Relaxed structures: Fm-3m Rh2P(110) on I4/mcm V5Si3(110)

4 cells of Rh2P(110) on 3 of V5Si3(110), with [1-12] along [1-1-1]; the film is strained by +4.5% and +4.0% in the plane and −3.9% along its normal. The learned potential PET-MAD placed the film on the substrate, for up to three pairs of terminations. DFT then relaxed up to 6 Å on each side of the interface, with the rest of the substrate held and the rest of the film rigid, and the same atoms of each slab alone.

The interface (24 P, 48 Rh, 36 Si and 60 V atoms), relaxed in r2SCAN+rVV10:
168
Lattice="-2.3452 6.6044 0 -11.726 -6.6044 0 0 0 38.4" pbc="T T F"
Si -12.899 0.001 7.683
Si -10.555 -0.003 7.686
Si -8.208 0.001 7.683
Si -5.864 -0.003 7.686
Si -3.518 0.001 7.683
Si -1.174 -0.003 7.686
V -11.726 -4.631 8.712
Si -9.383 -3.303 8.671
V -11.726 -1.975 8.715
V -7.036 -1.975 8.715
V -9.38 1.973 8.712
V -4.69 1.973 8.712
Si -7.038 3.301 8.671
Si -2.347 3.301 8.671
V -4.691 4.629 8.715
V -9.379 -0.99 9.674
V -4.689 -0.99 9.674
V -11.726 0.989 9.676
V -7.035 0.989 9.676
V -2.345 0.989 9.676
V -2.344 5.614 9.674
Si -11.728 -5.496 10.987
V -10.547 -3.304 10.955
V -8.217 -3.302 10.953
Si -11.726 -1.11 10.989
Si -7.035 -1.11 10.989
Si -2.345 -1.11 10.989
Si -9.383 1.109 10.987
Si -4.692 1.109 10.987
V -8.202 3.3 10.955
V -5.872 3.302 10.953
V -3.511 3.3 10.955
V -1.181 3.302 10.953
V -9.38 -0.989 12.308
V -4.69 -0.989 12.308
V -11.726 0.99 12.309
V -7.036 0.99 12.309
V -2.345 0.99 12.309
V -2.345 5.616 12.308
Si -9.381 -3.302 13.168
Si -7.036 3.302 13.168
Si -2.345 3.302 13.168
V -11.726 -4.629 13.284
V -11.726 -1.976 13.284
V -7.036 -1.976 13.284
V -9.381 1.976 13.284
V -4.69 1.976 13.284
V -4.69 4.629 13.284
Si -12.899 0 14.276
Si -10.553 0 14.276
Si -8.208 0 14.276
Si -5.863 0 14.276
Si -3.518 0 14.276
Si -1.173 0 14.276
V -9.375 -4.628 15.232
V -2.35 4.629 15.232
V -9.361 -1.973 15.274
V -4.684 -1.958 15.279
V -7.042 1.958 15.279
V -2.364 1.973 15.274
Si -11.725 -3.302 15.353
Si -7.021 -3.308 15.366
Si -4.704 3.308 15.366
V -11.755 -5.579 16.226
V -11.696 -1.026 16.226
V -7.03 -1.004 16.27
V -2.351 -0.98 16.256
V -9.374 0.98 16.257
V -4.696 1.005 16.269
V -12.9 -3.285 17.537
V -10.551 -3.32 17.537
V -8.195 -3.33 17.54
V -5.843 -3.284 17.542
Si -11.761 1.046 17.475
V -5.88 3.284 17.542
V -3.529 3.33 17.54
Si -2.309 5.559 17.474
Si -9.349 -1.144 17.62
Si -4.665 -1.091 17.598
Si -7.059 1.092 17.6
Si -2.376 1.144 17.621
V -11.781 -5.688 19.004
V -6.952 -0.953 19.007
V -11.666 -0.916 19.004
V -2.364 -0.843 19.042
V -9.354 0.84 19.048
V -4.771 0.952 19.009
V -9.367 -4.567 19.608
V -2.356 4.567 19.608
Si -6.99 -3.38 19.679
Si -11.725 -3.302 19.728
Si -4.735 3.378 19.679
V -9.403 -2.062 19.944
V -4.596 -1.883 19.895
V -7.126 1.886 19.899
V -2.322 2.06 19.946
P -12.894 0.001 20.945
Rh -8.277 -0.267 21.216
Rh -3.444 0.255 21.21
P -5.863 -0.001 21.279
Rh -10.718 0.667 21.444
Rh -3.345 5.942 21.445
Rh -10.709 -4.258 21.643
Rh -12.738 -2.344 21.643
Rh -6.318 -2.295 21.644
Rh -5.389 2.288 21.645
P -8.364 -3.63 21.66
P -3.358 3.637 21.66
Rh -9.343 -2.45 23.305
Rh -2.383 2.456 23.305
P -7.033 3.305 23.259
Rh -4.719 -0.839 23.352
P -9.377 -0.034 23.41
P -2.347 0.04 23.411
Rh -7.008 0.852 23.352
Rh -9.366 2.351 23.388
Rh -4.709 4.259 23.385
Rh -11.824 -5.742 23.506
P -11.724 -3.299 23.542
Rh -11.627 -0.855 23.505
Rh -5.871 -2.498 25.2
Rh -8.185 -0.836 25.233
P -12.898 0.003 25.244
P -5.863 0.004 25.224
Rh -3.538 0.843 25.234
Rh -5.852 2.505 25.201
Rh -10.501 -4.113 25.28
P -8.177 -3.288 25.255
Rh -12.948 -2.485 25.279
Rh -10.542 0.846 25.293
P -3.548 3.295 25.255
Rh -3.528 5.764 25.293
Rh -11.729 -5.773 27.112
P -11.724 -3.297 27.099
Rh -9.384 -2.471 27.112
Rh -11.72 -0.825 27.111
Rh -4.685 -0.825 27.111
P -9.379 0.006 27.099
P -2.343 0.006 27.099
Rh -7.038 0.831 27.112
Rh -9.375 2.477 27.111
Rh -2.339 2.477 27.111
P -7.034 3.308 27.099
Rh -4.693 4.133 27.112
Rh -10.539 -4.135 28.942
Rh -12.918 -2.46 28.94
Rh -5.883 -2.46 28.94
Rh -8.194 -0.833 28.942
Rh -10.573 0.842 28.94
Rh -3.538 0.842 28.94
Rh -5.849 2.47 28.942
Rh -3.504 5.772 28.942
P -8.207 -3.298 29.016
P -12.898 0.004 29.016
P -5.862 0.004 29.016
P -3.517 3.307 29.016
P -11.726 -3.292 30.749
P -9.38 0.01 30.749
P -2.345 0.01 30.749
P -7.035 3.312 30.749
Rh -11.764 -5.749 30.77
Rh -9.419 -2.446 30.77
Rh -11.684 -0.85 30.768
Rh -4.649 -0.85 30.768
Rh -7.074 0.856 30.77
Rh -9.339 2.452 30.768
Rh -2.303 2.452 30.768
Rh -4.728 4.158 30.77

The strained slab of Fm-3m Rh2P(110) alone (24 P and 48 Rh atoms), relaxed in r2SCAN+rVV10:
72
Lattice="-2.3452 6.6044 0 -11.726 -6.6044 0 0 0 22.4" pbc="T T F"
Rh -10.505 -4.154 6.614
P -8.205 -3.297 6.613
Rh -12.939 -2.441 6.614
Rh -5.903 -2.441 6.614
Rh -8.161 -0.852 6.614
P -12.896 0.005 6.613
P -5.86 0.005 6.613
Rh -10.593 0.861 6.614
Rh -3.557 0.861 6.614
Rh -5.815 2.451 6.614
P -3.514 3.307 6.613
Rh -3.47 5.753 6.614
Rh -11.731 -5.767 8.438
P -11.722 -3.297 8.361
Rh -9.386 -2.464 8.438
Rh -11.715 -0.827 8.438
Rh -4.679 -0.827 8.438
P -9.377 0.005 8.361
P -2.341 0.005 8.361
Rh -7.04 0.838 8.438
Rh -9.37 2.475 8.437
Rh -2.334 2.475 8.438
P -7.032 3.308 8.361
Rh -4.695 4.14 8.438
Rh -10.551 -4.125 10.267
P -8.204 -3.297 10.278
Rh -12.892 -2.47 10.267
Rh -5.857 -2.47 10.266
Rh -8.206 -0.823 10.267
P -12.894 0.005 10.278
P -5.859 0.005 10.278
Rh -10.547 0.832 10.266
Rh -3.512 0.832 10.267
Rh -5.86 2.479 10.267
P -3.513 3.307 10.278
Rh -3.515 5.782 10.267
Rh -11.725 -5.772 12.131
P -11.72 -3.296 12.118
Rh -9.38 -2.47 12.131
Rh -11.716 -0.824 12.13
Rh -4.681 -0.824 12.13
P -9.375 0.006 12.118
P -2.339 0.006 12.118
Rh -7.035 0.832 12.131
Rh -9.371 2.478 12.13
Rh -2.336 2.478 12.13
P -7.03 3.309 12.118
Rh -4.689 4.134 12.131
Rh -10.536 -4.134 13.96
P -8.204 -3.297 14.035
Rh -12.915 -2.459 13.959
Rh -5.879 -2.459 13.959
Rh -8.19 -0.832 13.96
P -12.894 0.005 14.035
P -5.858 0.005 14.035
Rh -10.569 0.843 13.959
Rh -3.534 0.843 13.959
Rh -5.845 2.47 13.96
P -3.513 3.308 14.035
Rh -3.5 5.773 13.96
Rh -11.76 -5.748 15.789
P -11.722 -3.292 15.768
Rh -9.415 -2.445 15.789
Rh -11.68 -0.849 15.787
Rh -4.645 -0.849 15.787
P -9.377 0.011 15.768
P -2.341 0.011 15.768
Rh -7.07 0.857 15.789
Rh -9.335 2.453 15.787
Rh -2.3 2.453 15.787
P -7.032 3.313 15.768
Rh -4.725 4.159 15.789

The interface (24 P, 48 Rh, 36 Si and 60 V atoms), relaxed in r2SCAN+rVV10:
168
Lattice="-2.3452 6.6044 0 -11.726 -6.6044 0 0 0 38.4" pbc="T T F"
Si -12.896 -0.003 7.569
Si -8.206 -0.003 7.569
Si -3.515 -0.003 7.569
Si -9.377 -3.305 8.425
Si -7.032 3.3 8.425
Si -2.341 3.3 8.425
V -11.723 -4.644 8.466
V -11.725 -1.967 8.471
V -7.035 -1.967 8.471
V -9.378 1.96 8.466
V -4.688 1.96 8.466
V -4.689 4.638 8.471
V -9.448 -0.988 9.457
V -4.757 -0.988 9.457
V -11.655 0.987 9.46
V -6.965 0.987 9.46
V -2.275 0.987 9.46
V -2.412 5.616 9.457
Si -11.679 -5.482 10.738
V -10.543 -3.287 10.69
V -8.216 -3.319 10.693
V -5.852 -3.287 10.69
Si -11.771 -1.124 10.739
Si -7.081 -1.124 10.739
Si -2.391 -1.124 10.739
Si -9.334 1.123 10.738
Si -4.643 1.123 10.738
V -5.871 3.285 10.693
V -3.507 3.318 10.69
V -1.181 3.285 10.693
V -9.393 -0.98 12.051
V -4.702 -0.98 12.051
V -11.713 0.982 12.051
V -7.023 0.982 12.051
V -2.332 0.982 12.051
V -2.357 5.624 12.051
Si -9.383 -3.301 12.909
Si -7.038 3.303 12.909
Si -2.348 3.303 12.909
V -11.726 -4.629 13.034
V -11.726 -1.976 13.034
V -7.036 -1.976 13.034
V -9.381 1.976 13.034
V -4.69 1.976 13.034
V -4.69 4.629 13.034
Si -12.899 0 14.027
Si -10.553 0 14.027
Si -8.208 0 14.027
Si -5.863 0 14.027
Si -3.518 0 14.027
Si -1.173 0 14.027
V -9.376 -4.621 14.997
V -9.368 -1.972 15.02
V -4.693 -1.977 15.019
V -7.053 1.967 15.02
V -2.357 1.978 15.012
V -2.345 4.627 14.985
Si -11.718 -3.29 15.117
Si -7.029 -3.304 15.142
Si -4.713 3.301 15.125
V -11.714 -5.585 15.982
V -11.722 -0.983 15.991
V -7.062 -0.995 16.014
V -2.381 -0.993 15.995
V -9.381 0.982 15.996
V -4.67 0.993 16.006
Si -2.375 5.523 17.241
V -12.891 -3.278 17.309
V -10.553 -3.288 17.325
V -8.212 -3.272 17.343
Si -4.778 -1.109 17.333
Si -11.716 1.136 17.276
Si -7.01 1.096 17.311
Si -2.32 1.116 17.319
V -5.89 3.319 17.327
V -3.53 3.301 17.312
Si -9.369 -1.101 17.353
V -8.248 3.272 17.384
V -11.634 -5.623 18.618
V -11.677 -0.957 18.556
V -2.48 -0.948 18.646
V -7.119 -0.955 18.687
V -9.418 0.931 18.743
V -4.642 0.955 18.698
V -2.339 4.607 19.43
V -9.396 -4.636 19.543
Si -11.753 -3.277 19.545
Si -4.676 3.326 19.497
Si -7.118 -3.341 19.636
V -4.808 -2.053 19.585
V -7.159 1.924 19.572
V -2.364 2.02 19.596
V -9.48 -1.913 19.699
Si -1.108 0.021 20.495
Si -12.813 -0.346 20.67
Si -5.884 -0.027 20.694
P -8.397 0.21 20.842
Rh -3.559 -0.102 21.117
Rh -10.708 0.389 21.272
Rh -7.247 -1.766 21.409
Rh -10.937 -4.77 21.491
Rh -5.175 2.032 21.469
Rh -3.949 4.662 21.542
P -10.925 -1.984 21.617
Rh -1.357 3.717 21.636
Rh -7.856 2.751 21.722
P -6.28 4.344 21.828
P -2.018 1.575 21.874
Rh -7.677 0.398 23.293
Rh -9.956 -2.87 23.427
Rh -5.289 -1.216 23.393
Rh -12.261 -1.044 23.365
Rh -0.754 0.375 23.357
Rh -9.985 2.092 23.412
P -9.845 -5.291 23.492
P -7.676 -2.141 23.595
P -5.45 1.151 23.603
Rh -3.084 2.194 23.637
P -2.881 4.622 23.576
Rh -5.306 3.682 23.708
Rh -11.165 -4.561 25.288
P -11.141 -2.024 25.349
Rh -8.817 -1.205 25.338
P -8.842 1.24 25.286
Rh -1.699 3.772 25.341
Rh -6.451 -2.879 25.355
P -4.174 -2.004 25.404
Rh -11.132 0.426 25.36
Rh -4.146 0.403 25.366
P -1.752 1.249 25.371
Rh -6.569 2.03 25.379
Rh -4.12 5.426 25.387
P -9.993 -5.347 27.207
Rh -9.989 -2.875 27.22
P -7.648 -2.045 27.207
Rh -12.343 -1.219 27.221
Rh -5.308 -1.219 27.221
Rh -7.644 0.427 27.22
Rh -0.608 0.427 27.22
P -5.303 1.258 27.207
Rh -9.998 2.083 27.221
Rh -2.962 2.083 27.221
Rh -5.299 3.73 27.22
P -2.958 4.56 27.207
Rh -11.187 -4.51 29.049
Rh -8.842 -1.208 29.049
Rh -6.497 2.094 29.049
Rh -4.152 5.396 29.049
Rh -6.463 -2.883 29.05
P -11.167 -2.046 29.125
P -4.131 -2.046 29.125
Rh -11.154 0.419 29.05
Rh -4.118 0.419 29.05
P -8.822 1.257 29.125
P -1.786 1.257 29.125
Rh -1.773 3.722 29.05
P -9.995 -5.343 30.858
Rh -9.953 -2.9 30.877
P -7.65 -2.04 30.858
Rh -12.378 -1.194 30.879
Rh -5.343 -1.194 30.879
Rh -7.608 0.402 30.877
Rh -0.572 0.402 30.877
P -5.304 1.262 30.858
Rh -10.033 2.108 30.879
Rh -2.997 2.108 30.879
Rh -5.263 3.704 30.877
P -2.959 4.564 30.858

The interface (24 P, 48 Rh, 36 Si and 60 V atoms), relaxed in r2SCAN+rVV10:
168
Lattice="-2.3452 6.6044 0 -11.726 -6.6044 0 0 0 36" pbc="T T F"
Si -9.375 -3.303 6.517
Si -7.03 3.301 6.517
Si -2.34 3.301 6.517
V -11.721 -4.564 6.657
V -11.722 -2.036 6.658
V -7.032 -2.036 6.658
V -9.376 2.041 6.657
V -4.686 2.041 6.657
V -4.687 4.568 6.658
V -9.382 -1.027 7.615
V -4.692 -1.027 7.615
V -11.722 1.025 7.613
V -7.032 1.025 7.613
V -2.342 1.024 7.613
V -2.347 5.577 7.615
V -10.547 -3.302 8.814
V -8.216 -3.303 8.818
V -8.202 3.302 8.814
V -5.87 3.301 8.818
V -3.511 3.302 8.814
V -1.18 3.301 8.818
Si -11.724 -5.483 8.863
Si -11.729 -1.122 8.864
Si -7.039 -1.122 8.864
Si -2.349 -1.122 8.864
Si -9.379 1.121 8.863
Si -4.688 1.121 8.863
V -9.382 -0.982 10.164
V -4.692 -0.982 10.164
V -11.725 0.984 10.165
V -7.035 0.984 10.165
V -2.344 0.984 10.165
V -2.346 5.623 10.164
Si -9.385 -3.301 11.03
Si -7.04 3.303 11.03
Si -2.349 3.303 11.03
V -11.725 -4.623 11.167
V -11.729 -1.981 11.168
V -7.038 -1.981 11.168
V -9.38 1.982 11.167
V -4.69 1.982 11.167
V -4.693 4.623 11.168
Si -12.899 0 12.14
Si -10.553 0 12.14
Si -8.208 0 12.14
Si -5.863 0 12.14
Si -3.518 0 12.14
Si -1.173 0 12.14
V -9.381 -4.629 13.133
V -9.381 -1.976 13.133
V -4.69 -1.976 13.133
V -7.036 1.976 13.133
V -2.345 1.976 13.133
V -2.345 4.629 13.133
Si -11.726 -3.302 13.249
Si -7.036 -3.302 13.249
Si -4.69 3.302 13.249
V -11.711 -5.614 14.125
V -11.725 -0.999 14.101
V -7.034 -0.98 14.116
V -2.361 -0.99 14.132
V -9.37 0.994 14.108
V -4.686 0.998 14.117
V -10.553 -3.321 15.43
V -8.2 -3.303 15.43
V -5.872 -3.284 15.445
Si -9.378 -1.114 15.423
Si -11.71 1.112 15.438
Si -2.329 1.114 15.45
Si -2.345 5.489 15.42
V -12.881 -3.308 15.455
Si -4.685 -1.108 15.464
Si -7.027 1.141 15.452
V -5.838 3.327 15.474
V -3.514 3.3 15.461
V -11.719 -5.604 16.72
V -11.74 -1.02 16.675
V -9.326 0.999 16.738
V -4.689 1.031 16.712
V -7.029 -0.965 16.753
V -2.304 -0.993 16.754
V -9.37 -4.592 17.739
Si -11.687 -3.279 17.687
Si -7.079 -3.303 17.667
V -9.324 -2.091 17.674
Si -4.639 3.271 17.733
V -2.331 4.581 17.684
V -4.703 -1.957 17.811
V -2.262 1.955 17.774
V -7.108 2.15 17.751
Si -10.513 -0.12 18.545
Si -3.509 0.087 18.586
Si -8.186 -0.156 18.739
Si -12.879 -0.089 18.654
Si -5.876 0.218 18.678
Si -1.108 -0.167 18.86
Rh -11.777 -4.759 19.607
Rh -4.762 4.68 19.669
Rh -2.294 3.563 20.033
Rh -7.188 -3.312 20.07
P -7.227 3.814 20.084
Rh -9.564 -1.783 20.215
Rh -7.266 1.438 20.295
P -2.536 1.367 20.258
P -11.863 -2.351 20.511
Rh -4.641 -0.407 20.512
Rh -11.677 -0.011 20.605
P -9.578 1.121 20.599
Rh -1.407 0.044 21.799
Rh -6.047 3.353 21.99
P -3.771 4.162 21.989
Rh -3.761 1.725 22.103
P -10.896 -5.755 22.151
Rh -10.801 -3.363 22.17
P -8.41 -2.431 22.183
Rh -6.186 -1.722 22.165
Rh -13.221 -1.606 22.196
Rh -8.487 -0.02 22.229
P -6.039 0.768 22.159
Rh -10.797 1.839 22.299
Rh -4.886 5.01 23.905
Rh -12.045 -4.964 23.975
P -11.999 -2.481 24.034
P -4.889 -2.475 23.967
Rh -9.645 -1.66 24.022
Rh -11.98 0.036 23.983
Rh -4.886 -0.024 23.972
P -2.587 0.837 23.983
Rh -7.21 1.681 23.966
Rh -2.609 3.319 23.985
Rh -7.212 -3.294 24.093
P -9.603 0.855 24.071
P -10.786 -5.763 25.849
P -8.44 -2.461 25.849
P -6.095 0.841 25.849
P -3.75 4.144 25.849
Rh -10.782 -3.291 25.862
Rh -13.136 -1.635 25.863
Rh -6.1 -1.635 25.863
Rh -8.437 0.011 25.862
Rh -1.401 0.011 25.862
Rh -10.79 1.667 25.863
Rh -3.755 1.667 25.863
Rh -6.091 3.313 25.862
Rh -11.98 -4.927 27.691
Rh -7.256 -3.299 27.692
Rh -9.635 -1.624 27.691
Rh -11.946 0.003 27.692
Rh -4.91 0.003 27.692
Rh -7.289 1.678 27.691
Rh -2.565 3.305 27.692
Rh -4.944 4.98 27.691
P -11.959 -2.462 27.767
P -4.924 -2.462 27.767
P -9.614 0.84 27.767
P -2.578 0.84 27.767
P -10.787 -5.759 29.5
Rh -10.746 -3.317 29.518
P -8.442 -2.457 29.5
Rh -13.171 -1.61 29.521
Rh -6.135 -1.61 29.521
Rh -8.4 -0.014 29.518
Rh -1.365 -0.014 29.518
P -6.097 0.846 29.5
Rh -10.825 1.692 29.521
Rh -3.79 1.692 29.521
Rh -6.055 3.288 29.518
P -3.752 4.148 29.5
